Relaxed structures from a DFT study of SiHCl3 adsorbed on Si-terminated C49-TiSi2(021) (axes a < c < b)

They can include metastable forms and reference structures, such as a clean host or a free molecule. Learned potentials proposed many of the starting structures, and made any amorphous part.

A slab (Cl3HSi61Ti30), relaxed in rev-vdW-DF2 with the first 50 atoms held:
95
Lattice="11.7086 0 0 -1.6479 11.592 0 0 0 27.5" pbc="T T F"
Si 1.822 2.099 6
Si 10.859 4.418 6
Si 8.188 6.736 6
Si 5.517 9.055 6
Si 2.845 11.373 6
Si 8.806 2.053 6.371
Si 6.135 4.371 6.371
Si 3.464 6.689 6.371
Si 0.793 9.008 6.371
Si 9.83 11.326 6.371
Ti 7.108 0.096 7.026
Ti 4.437 2.414 7.026
Ti 1.766 4.732 7.026
Ti -0.906 7.051 7.026
Ti 8.132 9.369 7.026
Ti 11.299 2.226 7.299
Ti 8.627 4.544 7.299
Ti 5.956 6.863 7.299
Ti 3.285 9.181 7.299
Ti 0.614 11.499 7.299
Si 9.6 0.269 7.954
Si 6.929 2.587 7.954
Si 4.258 4.906 7.954
Si 1.586 7.224 7.954
Si -1.085 9.543 7.954
Si 4.876 0.222 8.325
Si 2.205 2.541 8.325
Si -0.466 4.859 8.325
Si 8.571 7.177 8.325
Si 5.9 9.496 8.325
Si 0.732 0.844 9.162
Si 9.77 3.162 9.162
Si 7.098 5.481 9.162
Si 4.427 7.799 9.162
Si 1.756 10.117 9.162
Si 7.717 0.797 9.533
Si 5.045 3.115 9.533
Si 2.374 5.434 9.533
Si -0.297 7.752 9.533
Si 8.74 10.07 9.533
Ti 3.347 1.158 10.188
Ti 0.676 3.477 10.188
Ti 9.713 5.795 10.188
Ti 7.042 8.114 10.188
Ti 4.371 10.432 10.188
Ti 10.209 0.97 10.46
Ti 7.538 3.289 10.46
Ti 4.866 5.607 10.46
Ti 2.195 7.926 10.46
Ti -0.476 10.244 10.46
Si 5.844 1.337 11.136
Si 3.173 3.656 11.146
Si 0.502 5.974 11.136
Si 9.538 8.292 11.135
Si 6.867 10.61 11.135
Si 1.146 1.32 11.512
Si 10.187 3.642 11.511
Si 7.51 5.958 11.514
Si 4.842 8.274 11.514
Si 2.172 10.598 11.511
Si 8.716 1.948 12.325
Si 6.035 4.262 12.326
Si 3.37 6.575 12.326
Si 0.702 8.903 12.325
Si 9.736 11.218 12.325
Si 3.93 1.824 12.82
Si 1.252 4.148 12.819
Si 10.292 6.464 12.812
Si 7.619 8.779 12.813
Si 4.951 11.1 12.812
Ti 11.246 2.171 13.33
Ti 8.588 4.49 13.328
Ti 5.907 6.806 13.343
Ti 3.236 9.135 13.328
Ti 0.566 11.44 13.33
Ti 6.465 2.051 13.618
Ti 1.12 6.69 13.617
Ti 10.156 9.004 13.613
Ti 7.485 11.322 13.613
Ti 3.789 4.366 13.652
Si 2.08 2.397 14.322
Si 4.801 0.126 14.37
Si -0.551 4.771 14.37
Si 8.491 7.084 14.368
Si 5.818 9.403 14.368
Si 8.892 2.146 14.642
Si 6.255 4.473 14.633
Si 3.549 6.822 14.633
Si 0.873 9.105 14.642
Si 9.909 11.417 14.641
H 3.674 4.224 15.974
Si 3.562 4.101 17.451
Cl 4.11 2.212 17.991
Cl 1.632 4.472 17.993
Cl 4.82 5.481 18.288

A slab (Cl3HSi61Ti30), relaxed in rev-vdW-DF2 with the first 50 atoms held:
95
Lattice="11.7086 0 0 -1.6479 11.592 0 0 0 27.5" pbc="T T F"
Si 1.822 2.099 6
Si 10.859 4.418 6
Si 8.188 6.736 6
Si 5.517 9.055 6
Si 2.845 11.373 6
Si 8.806 2.053 6.371
Si 6.135 4.371 6.371
Si 3.464 6.689 6.371
Si 0.793 9.008 6.371
Si 9.83 11.326 6.371
Ti 7.108 0.096 7.026
Ti 4.437 2.414 7.026
Ti 1.766 4.732 7.026
Ti -0.906 7.051 7.026
Ti 8.132 9.369 7.026
Ti 11.299 2.226 7.299
Ti 8.627 4.544 7.299
Ti 5.956 6.863 7.299
Ti 3.285 9.181 7.299
Ti 0.614 11.499 7.299
Si 9.6 0.269 7.954
Si 6.929 2.587 7.954
Si 4.258 4.906 7.954
Si 1.586 7.224 7.954
Si -1.085 9.543 7.954
Si 4.876 0.222 8.325
Si 2.205 2.541 8.325
Si -0.466 4.859 8.325
Si 8.571 7.177 8.325
Si 5.9 9.496 8.325
Si 0.732 0.844 9.162
Si 9.77 3.162 9.162
Si 7.098 5.481 9.162
Si 4.427 7.799 9.162
Si 1.756 10.117 9.162
Si 7.717 0.797 9.533
Si 5.045 3.115 9.533
Si 2.374 5.434 9.533
Si -0.297 7.752 9.533
Si 8.74 10.07 9.533
Ti 3.347 1.158 10.188
Ti 0.676 3.477 10.188
Ti 9.713 5.795 10.188
Ti 7.042 8.114 10.188
Ti 4.371 10.432 10.188
Ti 10.209 0.97 10.46
Ti 7.538 3.289 10.46
Ti 4.866 5.607 10.46
Ti 2.195 7.926 10.46
Ti -0.476 10.244 10.46
Si 5.844 1.337 11.136
Si 3.174 3.655 11.135
Si 0.501 5.974 11.135
Si 9.538 8.293 11.135
Si 6.867 10.611 11.136
Si 1.15 1.323 11.516
Si 10.187 3.642 11.515
Si 7.515 5.961 11.515
Si 4.843 8.279 11.516
Si 2.172 10.597 11.516
Si 8.716 1.948 12.326
Si 6.045 4.267 12.327
Si 3.373 6.585 12.327
Si 0.702 8.903 12.328
Si 9.739 11.222 12.327
Si 3.927 1.825 12.811
Si 1.258 4.141 12.81
Si 10.289 6.464 12.81
Si 7.62 8.781 12.811
Si 4.949 11.098 12.814
Ti 11.251 2.171 13.334
Ti 8.58 4.489 13.334
Ti 5.91 6.808 13.338
Ti 3.237 9.126 13.339
Ti 0.566 11.446 13.339
Ti 6.462 2.049 13.615
Ti 3.791 4.367 13.615
Ti 1.117 6.684 13.614
Ti 10.156 9.004 13.615
Ti 7.485 11.323 13.615
Si -0.551 4.76 14.346
Si 4.794 0.129 14.367
Si 2.129 2.446 14.367
Si 8.487 7.087 14.366
Si 5.818 9.401 14.367
Si 8.888 2.147 14.643
Si 6.218 4.464 14.644
Si 3.546 6.781 14.643
Si 0.872 9.099 14.644
Si 9.91 11.419 14.644
Cl -0.111 2.637 17.717
Cl 9.506 5.241 17.813
Cl 1.103 5.744 17.937
Si -0.421 4.504 18.498
H -0.462 4.412 19.97

A slab (Cl3HSi61Ti30), relaxed in rev-vdW-DF2 with the first 50 atoms held:
95
Lattice="11.7086 0 0 -1.6479 11.592 0 0 0 27.5" pbc="T T F"
Si 1.822 2.099 6
Si 10.859 4.418 6
Si 8.188 6.736 6
Si 5.517 9.055 6
Si 2.845 11.373 6
Si 8.806 2.053 6.371
Si 6.135 4.371 6.371
Si 3.464 6.689 6.371
Si 0.793 9.008 6.371
Si 9.83 11.326 6.371
Ti 7.108 0.096 7.026
Ti 4.437 2.414 7.026
Ti 1.766 4.732 7.026
Ti -0.906 7.051 7.026
Ti 8.132 9.369 7.026
Ti 11.299 2.226 7.299
Ti 8.627 4.544 7.299
Ti 5.956 6.863 7.299
Ti 3.285 9.181 7.299
Ti 0.614 11.499 7.299
Si 9.6 0.269 7.954
Si 6.929 2.587 7.954
Si 4.258 4.906 7.954
Si 1.586 7.224 7.954
Si -1.085 9.543 7.954
Si 4.876 0.222 8.325
Si 2.205 2.541 8.325
Si -0.466 4.859 8.325
Si 8.571 7.177 8.325
Si 5.9 9.496 8.325
Si 0.732 0.844 9.162
Si 9.77 3.162 9.162
Si 7.098 5.481 9.162
Si 4.427 7.799 9.162
Si 1.756 10.117 9.162
Si 7.717 0.797 9.533
Si 5.045 3.115 9.533
Si 2.374 5.434 9.533
Si -0.297 7.752 9.533
Si 8.74 10.07 9.533
Ti 3.347 1.158 10.188
Ti 0.676 3.477 10.188
Ti 9.713 5.795 10.188
Ti 7.042 8.114 10.188
Ti 4.371 10.432 10.188
Ti 10.209 0.97 10.46
Ti 7.538 3.289 10.46
Ti 4.866 5.607 10.46
Ti 2.195 7.926 10.46
Ti -0.476 10.244 10.46
Si 5.844 1.337 11.136
Si 3.172 3.655 11.135
Si 0.501 5.973 11.135
Si 9.539 8.293 11.136
Si 6.868 10.611 11.146
Si 1.145 1.322 11.514
Si 10.185 3.638 11.514
Si 7.515 5.962 11.511
Si 4.841 8.276 11.513
Si 2.173 10.597 11.511
Si 8.713 1.939 12.327
Si 6.044 4.267 12.325
Si 3.371 6.582 12.325
Si 0.702 8.903 12.325
Si 9.73 11.218 12.327
Si 3.926 1.827 12.812
Si 1.253 4.142 12.813
Si 10.293 6.463 12.812
Si 7.625 8.779 12.82
Si 4.947 11.103 12.82
Ti 11.25 2.169 13.343
Ti 8.579 4.498 13.329
Ti 5.909 6.804 13.331
Ti 3.233 9.126 13.331
Ti 0.574 11.445 13.329
Ti 6.463 2.053 13.617
Ti 3.79 4.367 13.613
Ti 1.119 6.685 13.613
Ti 10.16 9.006 13.617
Ti 7.484 11.321 13.65
Si 5.778 9.356 14.326
Si 4.791 0.134 14.369
Si 2.125 2.447 14.368
Si -0.548 4.766 14.368
Si 8.495 7.081 14.37
Si 8.89 2.184 14.634
Si 6.216 4.468 14.642
Si 3.543 6.781 14.642
Si 0.878 9.101 14.642
Si 9.948 11.428 14.634
H 7.381 11.194 16.021
Si 7.223 11.041 17.491
Cl 7.793 9.155 18.018
Cl 5.269 11.36 17.981
Cl 10.07 0.839 18.393

A slab (Cl3HSi61Ti30), relaxed in rev-vdW-DF2 with the first 50 atoms held:
95
Lattice="11.7086 0 0 -1.6479 11.592 0 0 0 27.5" pbc="T T F"
Si 1.822 2.099 6
Si 10.859 4.418 6
Si 8.188 6.736 6
Si 5.517 9.055 6
Si 2.845 11.373 6
Si 8.806 2.053 6.371
Si 6.135 4.371 6.371
Si 3.464 6.689 6.371
Si 0.793 9.008 6.371
Si 9.83 11.326 6.371
Ti 7.108 0.096 7.026
Ti 4.437 2.414 7.026
Ti 1.766 4.732 7.026
Ti -0.906 7.051 7.026
Ti 8.132 9.369 7.026
Ti 11.299 2.226 7.299
Ti 8.627 4.544 7.299
Ti 5.956 6.863 7.299
Ti 3.285 9.181 7.299
Ti 0.614 11.499 7.299
Si 9.6 0.269 7.954
Si 6.929 2.587 7.954
Si 4.258 4.906 7.954
Si 1.586 7.224 7.954
Si -1.085 9.543 7.954
Si 4.876 0.222 8.325
Si 2.205 2.541 8.325
Si -0.466 4.859 8.325
Si 8.571 7.177 8.325
Si 5.9 9.496 8.325
Si 0.732 0.844 9.162
Si 9.77 3.162 9.162
Si 7.098 5.481 9.162
Si 4.427 7.799 9.162
Si 1.756 10.117 9.162
Si 7.717 0.797 9.533
Si 5.045 3.115 9.533
Si 2.374 5.434 9.533
Si -0.297 7.752 9.533
Si 8.74 10.07 9.533
Ti 3.347 1.158 10.188
Ti 0.676 3.477 10.188
Ti 9.713 5.795 10.188
Ti 7.042 8.114 10.188
Ti 4.371 10.432 10.188
Ti 10.209 0.97 10.46
Ti 7.538 3.289 10.46
Ti 4.866 5.607 10.46
Ti 2.195 7.926 10.46
Ti -0.476 10.244 10.46
Si 5.845 1.337 11.135
Si 3.172 3.655 11.135
Si 0.501 5.975 11.135
Si 9.538 8.293 11.136
Si 6.868 10.611 11.136
Si 1.149 1.324 11.515
Si 10.186 3.643 11.516
Si 7.515 5.96 11.516
Si 4.844 8.279 11.516
Si 2.172 10.597 11.515
Si 8.716 1.948 12.327
Si 6.044 4.266 12.327
Si 3.373 6.585 12.326
Si 0.702 8.903 12.327
Si 9.739 11.221 12.325
Si 3.928 1.823 12.811
Si 1.252 4.147 12.81
Si 10.292 6.461 12.812
Si 7.62 8.78 12.814
Si 4.949 11.099 12.813
Ti 11.252 2.172 13.334
Ti 8.58 4.489 13.339
Ti 5.908 6.808 13.338
Ti 3.237 9.127 13.337
Ti 0.565 11.445 13.335
Ti 6.461 2.049 13.615
Ti 3.789 4.366 13.613
Ti 1.119 6.686 13.614
Ti 10.157 9.003 13.615
Ti 7.486 11.323 13.615
Si 2.119 2.444 14.348
Si 4.796 0.126 14.367
Si -0.549 4.767 14.369
Si 8.49 7.082 14.366
Si 5.818 9.402 14.367
Si 8.888 2.146 14.644
Si 6.213 4.463 14.644
Si 3.545 6.783 14.642
Si 0.874 9.102 14.644
Si 9.912 11.418 14.642
Cl -0.105 2.151 17.742
Cl 2.196 4.573 17.814
Cl 3.141 1.364 17.888
Si 1.72 2.706 18.492
H 1.652 2.718 19.966

A slab (Cl3HSi61Ti30), relaxed in rev-vdW-DF2 with the first 50 atoms held:
95
Lattice="11.7086 0 0 -1.6479 11.592 0 0 0 27.5" pbc="T T F"
Si 1.822 2.099 6
Si 10.859 4.418 6
Si 8.188 6.736 6
Si 5.517 9.055 6
Si 2.845 11.373 6
Si 8.806 2.053 6.371
Si 6.135 4.371 6.371
Si 3.464 6.689 6.371
Si 0.793 9.008 6.371
Si 9.83 11.326 6.371
Ti 7.108 0.096 7.026
Ti 4.437 2.414 7.026
Ti 1.766 4.732 7.026
Ti -0.906 7.051 7.026
Ti 8.132 9.369 7.026
Ti 11.299 2.226 7.299
Ti 8.627 4.544 7.299
Ti 5.956 6.863 7.299
Ti 3.285 9.181 7.299
Ti 0.614 11.499 7.299
Si 9.6 0.269 7.954
Si 6.929 2.587 7.954
Si 4.258 4.906 7.954
Si 1.586 7.224 7.954
Si -1.085 9.543 7.954
Si 4.876 0.222 8.325
Si 2.205 2.541 8.325
Si -0.466 4.859 8.325
Si 8.571 7.177 8.325
Si 5.9 9.496 8.325
Si 0.732 0.844 9.162
Si 9.77 3.162 9.162
Si 7.098 5.481 9.162
Si 4.427 7.799 9.162
Si 1.756 10.117 9.162
Si 7.717 0.797 9.533
Si 5.045 3.115 9.533
Si 2.374 5.434 9.533
Si -0.297 7.752 9.533
Si 8.74 10.07 9.533
Ti 3.347 1.158 10.188
Ti 0.676 3.477 10.188
Ti 9.713 5.795 10.188
Ti 7.042 8.114 10.188
Ti 4.371 10.432 10.188
Ti 10.209 0.97 10.46
Ti 7.538 3.289 10.46
Ti 4.866 5.607 10.46
Ti 2.195 7.926 10.46
Ti -0.476 10.244 10.46
Si 5.844 1.337 11.136
Si 3.173 3.656 11.145
Si 0.501 5.974 11.136
Si 9.538 8.292 11.136
Si 6.867 10.61 11.135
Si 1.146 1.32 11.513
Si 10.187 3.642 11.511
Si 7.511 5.958 11.514
Si 4.842 8.274 11.514
Si 2.172 10.598 11.511
Si 8.716 1.948 12.325
Si 6.036 4.263 12.326
Si 3.371 6.576 12.326
Si 0.702 8.903 12.325
Si 9.736 11.219 12.325
Si 3.93 1.824 12.82
Si 1.252 4.147 12.819
Si 10.292 6.463 12.813
Si 7.62 8.779 12.813
Si 4.951 11.1 12.812
Ti 11.247 2.171 13.331
Ti 8.588 4.49 13.329
Ti 5.907 6.806 13.343
Ti 3.236 9.134 13.329
Ti 0.566 11.44 13.331
Ti 6.465 2.05 13.617
Ti 3.789 4.366 13.649
Ti 1.12 6.689 13.617
Ti 10.156 9.004 13.614
Ti 7.485 11.322 13.614
Si 2.083 2.401 14.326
Si 4.801 0.125 14.369
Si -0.55 4.77 14.37
Si 8.491 7.084 14.368
Si 5.818 9.403 14.368
Si 8.891 2.146 14.642
Si 6.252 4.472 14.634
Si 3.548 6.82 14.634
Si 0.873 9.105 14.642
Si 9.909 11.418 14.641
H 3.659 4.247 16.029
Si 3.568 4.077 17.503
Cl 4.166 2.187 17.987
Cl 1.634 4.383 18.075
Cl 4.801 5.46 18.37
